Relaxed structures: I4/mmm Pt2Si(112) on Fm-3m TaN(100)

5 cells of Pt2Si(112) on 12 of TaN(100), with [1-31] along [01-3]; the film is strained by +2.1% and −0.3% in the plane and −0.9% along its normal. The learned potential PET-MAD placed the film on the substrate, for up to three pairs of terminations. DFT then relaxed up to 6 Å on each side of the interface, with the rest of the substrate held and the rest of the film rigid, and the same atoms of each slab alone.

The interface (72 N, 60 Pt, 30 Si and 72 Ta atoms), relaxed in r2SCAN+rVV10:
234
Lattice="3.1032 6.2063 0 -15.5158 6.2063 0 0 0 38.4" pbc="T T F"
N -6.484 3.003 7.259
N -3.381 3.003 7.259
N -0.277 3.003 7.259
N -12.69 6.106 7.259
N -9.587 6.106 7.259
N -6.484 6.106 7.259
N -3.381 6.106 7.259
N -0.277 6.106 7.259
N 2.826 6.106 7.259
N -12.69 9.209 7.259
N -9.587 9.209 7.259
N -6.484 9.209 7.259
Ta -1.831 1.448 7.62
Ta -11.14 4.551 7.62
Ta -8.037 4.551 7.62
Ta -4.934 4.551 7.62
Ta -1.831 4.551 7.62
Ta 1.272 4.551 7.62
Ta -14.243 7.654 7.62
Ta -11.14 7.654 7.62
Ta -8.037 7.654 7.62
Ta -4.934 7.654 7.62
Ta -1.831 7.654 7.62
Ta -11.14 10.757 7.62
Ta -6.444 3.025 9.545
Ta -3.341 3.025 9.545
Ta -0.238 3.025 9.545
Ta -12.65 6.128 9.545
Ta -9.547 6.128 9.545
Ta -6.444 6.128 9.545
Ta -3.341 6.128 9.545
Ta -0.238 6.128 9.545
Ta 2.865 6.128 9.545
Ta -12.65 9.231 9.545
Ta -9.547 9.231 9.545
Ta -6.444 9.231 9.545
N -1.789 1.476 9.796
N -11.098 4.58 9.796
N -7.995 4.58 9.796
N -4.892 4.58 9.796
N -1.789 4.58 9.796
N 1.314 4.58 9.796
N -14.201 7.683 9.796
N -11.098 7.683 9.796
N -7.995 7.683 9.796
N -4.892 7.683 9.796
N -1.789 7.683 9.796
N -11.098 10.786 9.796
N -6.507 3.011 11.8
N -3.404 3.011 11.8
N -0.301 3.011 11.8
N -12.713 6.114 11.8
N -9.61 6.114 11.8
N -6.507 6.114 11.8
N -3.404 6.114 11.8
N -0.301 6.114 11.8
N 2.802 6.114 11.8
N -12.713 9.217 11.8
N -9.61 9.217 11.8
N -6.507 9.217 11.8
Ta -1.844 1.462 12.011
Ta -11.154 4.565 12.011
Ta -8.05 4.565 12.011
Ta -4.947 4.565 12.011
Ta -1.844 4.565 12.011
Ta 1.259 4.565 12.011
Ta -14.257 7.668 12.011
Ta -11.154 7.668 12.011
Ta -8.05 7.668 12.011
Ta -4.947 7.668 12.011
Ta -1.844 7.668 12.011
Ta -11.154 10.771 12.011
Ta 2.863 5.841 13.995
Ta -6.394 5.925 14.028
Ta -12.623 6.096 13.986
Ta -0.275 6.408 14.019
Ta -6.329 9.248 13.99
N -1.533 1.328 14.108
Ta -3.27 2.974 14.121
Ta -0.202 3.018 14.072
N -4.916 4.232 14.085
N -1.708 4.676 14.084
N 1.044 4.753 14.133
Ta -3.508 5.971 14.056
Ta -9.644 6.344 14.059
N -14.299 7.505 14.114
N -7.824 7.624 14.122
N -2.082 7.69 14.124
Ta -9.569 9.095 14.051
Ta -12.831 9.258 14.104
Ta -6.679 3.055 14.215
N -11.064 4.548 14.169
N -8.213 4.799 14.185
N -4.967 7.548 14.158
N -11.3 7.773 14.334
N -11.026 10.669 14.297
Ta -1.915 1.526 16.193
Ta -1.866 4.446 16.178
Ta 1.307 4.491 16.247
Ta -5.019 4.649 16.219
N -12.691 6.124 16.167
N -6.517 9.224 16.227
N -0.288 2.983 16.297
Ta -7.981 4.452 16.316
Ta -11.143 4.688 16.322
N -0.263 6.046 16.305
N -9.599 6.134 16.349
N -3.374 6.133 16.312
N 2.822 6.088 16.289
N -6.513 6.152 16.266
Ta -14.195 7.682 16.251
Ta -8.109 7.665 16.258
Ta -1.671 7.659 16.252
Ta -4.932 7.811 16.291
N -12.65 9.211 16.313
N -9.558 9.272 16.301
N -6.345 2.949 16.358
N -3.473 3.086 16.477
Ta -11.118 10.726 16.605
Ta -11.161 7.748 16.664
N -1.838 1.45 18.273
N -1.823 4.501 18.276
N -14.417 7.805 18.327
N -7.775 10.535 18.261
N 1.098 4.492 18.395
N -7.99 4.654 18.41
N -5.023 4.651 18.37
N -4.987 7.607 18.363
N -1.754 7.582 18.423
N -7.906 7.662 18.384
Ta -6.476 3.032 18.512
N -11.747 7.168 18.516
N -10.672 11.275 18.454
Ta 2.799 6.083 18.632
Ta -12.879 9.195 18.581
Ta -9.461 9.316 18.619
Ta -3.365 2.962 18.739
Ta -3.38 5.984 18.718
Ta -9.703 6.335 18.71
Ta -0.282 6.081 18.831
Ta -6.317 9.208 18.936
Ta -0.422 3.006 18.986
Ta -6.548 6.192 19.082
Ta -13.046 6.348 19.754
Si -10.32 7.684 20.965
Si -12.429 11.245 21.011
Pt 0.313 1.46 21.12
Si -1.919 2.722 21.118
Pt -3.956 4.026 21.121
Pt -10.811 5.213 21.127
Pt -1.463 5.216 21.058
Si -3.761 6.539 21.145
Pt 0.979 6.452 21.112
Pt -6.569 2.763 21.155
Si -8.669 3.893 21.214
Pt -8.277 6.24 21.203
Pt -5.96 7.622 21.244
Pt -12.573 8.802 21.188
Pt -10.155 10.119 21.154
Si -5.221 3.305 23.095
Pt -0.598 3.314 23.122
Pt 1.892 4.532 23.121
Pt -14.252 5.781 23.092
Si -0.282 5.778 23.085
Pt -2.448 7.031 23.134
Pt -9.283 8.239 23.147
Si -13.95 8.258 23.122
Si -8.971 10.751 23.141
Pt -3.088 2.049 23.153
Pt -4.94 5.788 23.184
Pt -11.762 7.004 23.157
Si -7.142 7.037 23.219
Pt -6.832 9.537 23.207
Pt -7.386 4.545 23.255
Pt 0.326 1.434 25.122
Pt -6.479 2.666 25.142
Si -1.831 2.682 25.119
Pt -3.995 3.925 25.135
Pt -1.521 5.156 25.124
Si -3.679 6.402 25.132
Pt 0.962 6.403 25.124
Si -10.552 7.665 25.128
Pt -12.703 8.899 25.131
Pt -10.233 10.137 25.13
Si -12.388 11.379 25.107
Si -8.664 3.924 25.162
Pt -10.843 5.182 25.16
Pt -8.388 6.412 25.181
Pt -5.859 7.659 25.161
Pt -3.091 2.068 27.124
Si -5.255 3.313 27.127
Pt -0.594 3.317 27.124
Pt -7.421 4.558 27.124
Pt 1.874 4.551 27.124
Pt -14.248 5.8 27.124
Pt -4.953 5.792 27.124
Si -0.29 5.795 27.127
Pt -11.78 7.034 27.124
Si -7.117 7.037 27.127
Pt -2.456 7.041 27.124
Si -13.944 8.278 27.127
Pt -9.283 8.282 27.124
Pt -6.815 9.516 27.124
Si -8.979 10.761 27.127
Pt 0.294 1.494 29.1
Pt -6.533 2.736 29.1
Pt -4.027 3.991 29.1
Pt -10.854 5.232 29.1
Pt -1.568 5.218 29.1
Pt -8.395 6.459 29.1
Pt 0.938 6.473 29.1
Pt -5.889 7.714 29.1
Pt -12.716 8.956 29.1
Pt -10.257 10.183 29.1
Si -1.862 2.737 29.154
Si -8.689 3.979 29.154
Si -3.724 6.461 29.154
Si -10.551 7.702 29.154
Si -12.413 11.426 29.154
Pt -3.154 2.127 31.025
Pt -0.594 3.404 31.023
Pt -7.421 4.645 31.023
Pt 1.811 4.61 31.025
Pt -14.248 5.887 31.023
Pt -5.016 5.851 31.025
Pt -11.842 7.092 31.025
Pt -2.456 7.128 31.023
Pt -9.283 8.369 31.023
Pt -6.878 9.575 31.025
Si -5.287 3.385 31.143
Si -0.322 5.868 31.143
Si -7.148 7.109 31.143
Si -13.976 8.351 31.143
Si -9.01 10.833 31.143

The strained slab of I4/mmm Pt2Si(112) alone (60 Pt and 30 Si atoms), relaxed in r2SCAN+rVV10:
90
Lattice="3.1032 6.2063 0 -15.5158 6.2063 0 0 0 23.04" pbc="T T F"
Si -1.624 2.863 6.521
Si -8.451 4.104 6.521
Si -3.486 6.587 6.521
Si -10.313 7.828 6.521
Si -12.175 11.552 6.521
Pt 0.495 1.598 6.657
Pt -6.332 2.84 6.657
Pt -3.745 4.128 6.658
Pt -1.367 5.322 6.657
Pt -10.572 5.369 6.658
Pt -8.194 6.563 6.657
Pt 1.22 6.611 6.658
Pt -5.607 7.852 6.658
Pt -12.434 9.093 6.658
Pt -10.056 10.287 6.657
Si -5.042 3.49 8.519
Si -0.077 5.973 8.519
Si -6.904 7.214 8.519
Si -13.731 8.455 8.519
Si -8.766 10.938 8.519
Pt -2.884 2.239 8.571
Pt -0.373 3.501 8.571
Pt -7.2 4.742 8.571
Pt 2.081 4.722 8.571
Pt -14.027 5.983 8.571
Pt -4.746 5.963 8.571
Pt -11.573 7.204 8.571
Pt -2.235 7.224 8.571
Pt -9.061 8.466 8.571
Pt -6.608 9.687 8.571
Pt 0.532 1.638 10.536
Pt -6.295 2.879 10.536
Si -1.635 2.881 10.52
Si -8.462 4.122 10.52
Pt -3.801 4.124 10.535
Pt -10.628 5.365 10.535
Pt -1.33 5.362 10.536
Pt -8.157 6.603 10.536
Si -3.497 6.605 10.52
Pt 1.164 6.606 10.535
Si -10.324 7.846 10.52
Pt -5.663 7.847 10.535
Pt -12.49 9.089 10.535
Pt -10.018 10.327 10.536
Si -12.186 11.57 10.52
Pt -2.889 2.268 12.518
Si -5.053 3.513 12.521
Pt -0.393 3.517 12.518
Si -11.88 4.754 12.521
Pt -7.22 4.758 12.518
Pt 2.076 4.751 12.518
Pt -14.047 6 12.518
Pt -4.751 5.992 12.518
Si -0.088 5.995 12.521
Pt -11.578 7.234 12.518
Si -6.915 7.237 12.521
Pt -2.255 7.241 12.518
Si -13.742 8.478 12.521
Pt -9.082 8.482 12.518
Pt -6.613 9.716 12.518
Pt 0.495 1.694 14.494
Pt -6.332 2.936 14.494
Si -1.66 2.937 14.547
Si -8.487 4.178 14.547
Pt -3.825 4.191 14.493
Pt -10.652 5.432 14.493
Pt -1.367 5.418 14.494
Pt -8.194 6.659 14.494
Si -3.522 6.661 14.547
Pt 1.14 6.673 14.493
Si -10.349 7.902 14.547
Pt -5.687 7.914 14.493
Pt -12.514 9.156 14.493
Pt -10.056 10.383 14.494
Si -12.211 11.626 14.547
Pt -2.952 2.327 16.418
Pt -0.392 3.604 16.417
Pt -7.219 4.845 16.417
Pt 2.013 4.81 16.418
Pt -14.046 6.087 16.417
Pt -4.814 6.051 16.418
Pt -11.641 7.292 16.418
Pt -2.254 7.328 16.417
Pt -9.081 8.569 16.417
Pt -6.676 9.775 16.418
Si -5.085 3.586 16.537
Si -11.912 4.827 16.537
Si -0.12 6.068 16.537
Si -6.947 7.309 16.537
Si -13.774 8.55 16.537
